Relaxed structures from a DFT study of C on Ge's site next to a vacancy of Ge in Ge (Fd-3m)

They can include metastable forms and reference structures, such as a clean host or a free molecule. Learned potentials proposed many of the starting structures, and made any amorphous part.

A periodic cell (CGe214, charge -2, net moment 2 μB), relaxed in HSE06:
215
Lattice="-16.9712 0.0001 0 -0.0001 16.9732 0 0 0 -16.9735" pbc="T T T"
Ge -16.272 0.705 -16.265
Ge -10.602 0.702 -16.266
Ge -4.943 0.71 -16.265
Ge -13.445 3.546 -16.265
Ge -7.751 3.565 -16.273
Ge -2.116 3.57 -16.272
Ge -10.604 6.371 -16.266
Ge -4.826 6.479 -16.341
Ge -13.464 9.189 -16.269
Ge -7.766 9.196 -16.267
Ge -16.364 11.899 -16.319
Ge -10.609 12.017 -16.265
Ge -13.464 14.824 -16.269
Ge -7.762 14.835 -16.261
Ge -2.123 14.837 -16.266
Ge -16.325 6.43 -16.235
Ge -4.8 11.866 -16.011
Ge -0.918 8.051 -15.17
Ge -12.023 2.123 -14.854
Ge -6.353 2.137 -14.855
Ge -0.715 2.135 -14.861
Ge -14.877 4.98 -14.873
Ge -9.152 4.991 -14.854
Ge -3.523 5.011 -14.865
Ge -12.031 7.785 -14.859
Ge -6.248 7.868 -14.888
Ge -9.186 10.61 -14.851
Ge -0.796 13.322 -14.881
Ge -12.031 13.431 -14.853
Ge -14.891 16.226 -14.852
Ge -3.537 16.258 -14.851
Ge -14.891 10.598 -14.848
Ge -6.346 13.416 -14.835
Ge -9.182 16.259 -14.848
C -3.849 10.921 -14.539
Ge -2.046 6.478 -13.561
Ge -4.799 9.452 -13.589
Ge -2.378 11.866 -13.588
Ge -4.928 3.566 -13.459
Ge -7.702 6.436 -13.463
Ge -16.341 9.121 -13.531
Ge -13.452 12.009 -13.452
Ge -16.334 14.776 -13.459
Ge -13.46 0.695 -13.448
Ge -7.775 0.721 -13.442
Ge -2.123 0.71 -13.445
Ge -16.274 3.558 -13.447
Ge -10.593 3.559 -13.449
Ge -13.453 6.373 -13.444
Ge -10.609 9.196 -13.444
Ge -7.788 12.036 -13.424
Ge -10.617 14.855 -13.44
Ge -4.962 14.858 -13.426
Ge -0.729 5.005 -12.071
Ge -14.883 7.799 -12.051
Ge -3.5 7.868 -12.139
Ge -0.787 10.574 -12.135
Ge -14.863 2.128 -12.035
Ge -9.192 2.135 -12.027
Ge -3.533 2.137 -12.035
Ge -12.025 4.961 -12.035
Ge -6.347 4.973 -12.04
Ge -9.176 7.787 -12.039
Ge -12.03 10.607 -12.029
Ge -6.346 10.626 -12.041
Ge -14.869 13.423 -12.037
Ge -9.208 13.446 -12.015
Ge -3.553 13.416 -12.042
Ge -12.035 16.268 -12.026
Ge -6.37 16.282 -12.017
Ge -0.715 16.251 -12.038
Ge -4.925 6.436 -10.686
Ge -16.333 12.001 -10.681
Ge -16.272 0.701 -10.623
Ge -10.61 0.712 -10.614
Ge -4.946 0.721 -10.612
Ge -13.437 3.538 -10.619
Ge -7.768 3.555 -10.619
Ge -2.115 3.564 -10.637
Ge -16.267 6.369 -10.626
Ge -10.599 6.373 -10.623
Ge -13.452 9.191 -10.625
Ge -7.763 9.2 -10.625
Ge -2.121 9.196 -10.621
Ge -10.618 12.021 -10.607
Ge -4.964 12.036 -10.599
Ge -13.454 14.844 -10.616
Ge -2.128 14.835 -10.626
Ge -7.783 14.858 -10.605
Ge -12.025 2.125 -9.197
Ge -6.361 2.135 -9.195
Ge -0.715 2.126 -9.212
Ge -14.855 4.953 -9.205
Ge -9.188 4.959 -9.199
Ge -3.535 4.991 -9.235
Ge -12.022 7.786 -9.207
Ge -6.349 7.787 -9.211
Ge -0.708 7.78 -9.202
Ge -14.889 10.608 -9.232
Ge -9.186 10.613 -9.202
Ge -3.537 10.61 -9.202
Ge -12.036 13.434 -9.192
Ge -6.373 13.447 -9.179
Ge -0.715 13.424 -9.209
Ge -14.86 16.263 -9.196
Ge -9.198 16.271 -9.19
Ge -3.54 16.259 -9.205
Ge -13.439 0.703 -7.783
Ge -7.773 0.712 -7.777
Ge -2.122 0.702 -7.785
Ge -16.266 3.53 -7.79
Ge -10.603 3.539 -7.784
Ge -4.939 3.559 -7.794
Ge -13.432 6.366 -7.79
Ge -7.764 6.373 -7.788
Ge -2.122 6.371 -7.783
Ge -16.271 9.194 -7.783
Ge -10.604 9.194 -7.783
Ge -4.944 9.196 -7.779
Ge -13.461 12.013 -7.79
Ge -7.78 12.021 -7.77
Ge -2.124 12.017 -7.778
Ge -16.273 14.838 -7.783
Ge -10.612 14.847 -7.775
Ge -4.948 14.855 -7.77
Ge -14.853 2.116 -6.367
Ge -9.19 2.125 -6.362
Ge -3.534 2.123 -6.364
Ge -0.708 4.946 -6.373
Ge -12.019 4.952 -6.368
Ge -6.353 4.961 -6.362
Ge -14.848 7.778 -6.372
Ge -9.18 7.786 -6.365
Ge -3.529 7.785 -6.356
Ge -12.027 10.605 -6.36
Ge -6.359 10.607 -6.357
Ge -0.716 10.599 -6.356
Ge -14.864 13.425 -6.357
Ge -9.195 13.434 -6.351
Ge -3.536 13.431 -6.357
Ge -0.716 16.249 -6.358
Ge -12.026 16.262 -6.361
Ge -6.362 16.268 -6.352
Ge -16.268 0.696 -4.95
Ge -13.434 3.532 -4.953
Ge -16.264 6.362 -4.958
Ge -10.597 6.366 -4.955
Ge -10.604 0.703 -4.948
Ge -4.94 0.695 -4.927
Ge -7.768 3.538 -4.949
Ge -2.124 3.546 -4.941
Ge -4.943 6.373 -4.934
Ge -13.449 9.192 -4.938
Ge -7.762 9.191 -4.934
Ge -2.119 9.189 -4.922
Ge -16.277 12.011 -4.93
Ge -10.598 12.013 -4.926
Ge -4.937 12.009 -4.935
Ge -13.44 14.841 -4.947
Ge -7.771 14.843 -4.933
Ge -2.119 14.824 -4.923
Ge -12.02 2.116 -3.533
Ge -6.353 2.128 -3.524
Ge -0.708 2.118 -3.537
Ge -14.847 4.946 -3.54
Ge -9.182 4.953 -3.532
Ge -3.515 4.98 -3.51
Ge -12.015 7.778 -3.539
Ge -6.336 7.799 -3.504
Ge -0.696 7.757 -3.523
Ge -14.882 10.585 -3.505
Ge -9.155 10.608 -3.497
Ge -3.54 10.599 -3.496
Ge -12.03 13.425 -3.523
Ge -6.351 13.422 -3.517
Ge -0.733 13.386 -3.484
Ge -3.536 16.226 -3.495
Ge -14.858 16.251 -3.528
Ge -9.191 16.263 -3.527
Ge -13.436 0.696 -2.118
Ge -7.765 0.701 -2.114
Ge -2.123 0.705 -2.115
Ge -16.268 3.538 -2.119
Ge -10.597 3.531 -2.12
Ge -4.941 3.558 -2.113
Ge -13.429 6.362 -2.123
Ge -7.761 6.369 -2.119
Ge -2.153 6.43 -2.062
Ge -16.322 9.198 -2.064
Ge -10.604 9.194 -2.115
Ge -13.457 12.011 -2.109
Ge -7.706 12.001 -2.054
Ge -16.273 14.827 -2.113
Ge -10.604 14.838 -2.113
Ge -4.929 14.776 -2.053
Ge -4.857 9.122 -2.046
Ge -2.07 11.899 -2.023
Ge -14.85 2.119 -0.707
Ge -9.175 2.126 -0.7
Ge -3.527 2.135 -0.7
Ge -12.014 4.946 -0.707
Ge -6.316 5.005 -0.686
Ge -0.695 4.98 -0.72
Ge -14.864 7.757 -0.719
Ge -9.185 7.78 -0.706
Ge -12.031 10.599 -0.699
Ge -14.903 13.386 -0.682
Ge -9.179 13.424 -0.701
Ge -12.029 16.249 -0.699
Ge -6.349 16.251 -0.7
Ge -0.71 16.258 -0.705
Ge -6.253 10.574 -0.628
Ge -3.507 13.322 -0.619
Ge -3.217 8.051 -0.497
Ge -0.938 10.272 -0.479
